Relaxed crystal structures

TbRu4P12 (Im-3), relaxed in r2SCAN:
{"group": "Im-3", "cell": {"a": 8.051}, "sites": [["Tb", "2a", 0, 0, 0], ["Ru", "8c", 0.25, 0.25, 0.25], ["P", "24g", 0, 0.1427, 0.357]]}

PrRu4Sb12 (Im-3), relaxed in r2SCAN:
{"group": "Im-3", "cell": {"a": 9.334}, "sites": [["Pr", "2a", 0, 0, 0], ["Ru", "8c", 0.25, 0.25, 0.25], ["Sb", "24g", 0, 0.1578, 0.3409]]}

BaOs4Sb12 (Im-3), no spin, relaxed in r2SCAN:
{"group": "Im-3", "cell": {"a": 9.402}, "sites": [["Ba", "2a", 0, 0, 0], ["Os", "8c", 0.25, 0.25, 0.25], ["Sb", "24g", 0, 0.1586, 0.3433]]}

CeOs4Sb12 (Im-3), no spin, relaxed in r2SCAN:
{"group": "Im-3", "cell": {"a": 9.346}, "sites": [["Ce", "2a", 0, 0, 0], ["Os", "8c", 0.25, 0.25, 0.25], ["Sb", "24g", 0, 0.1564, 0.3393]]}

CeRu4Sb12 (Im-3), relaxed in r2SCAN:
{"group": "Im-3", "cell": {"a": 9.327}, "sites": [["Ce", "2a", 0, 0, 0], ["Ru", "8c", 0.25, 0.25, 0.25], ["Sb", "24g", 0, 0.1579, 0.3409]]}

CeRu4Sb12 (Im-3), relaxed in PBEsol:
{"group": "Im-3", "cell": {"a": 9.25}, "sites": [["Ce", "2a", 0, 0, 0], ["Ru", "8c", 0.25, 0.25, 0.25], ["Sb", "24g", 0, 0.1578, 0.3388]]}

PrRu4As12 (Im-3), relaxed in r2SCAN:
{"group": "Im-3", "cell": {"a": 8.541}, "sites": [["Pr", "2a", 0, 0, 0], ["Ru", "8c", 0.25, 0.25, 0.25], ["As", "24g", 0, 0.1496, 0.35]]}
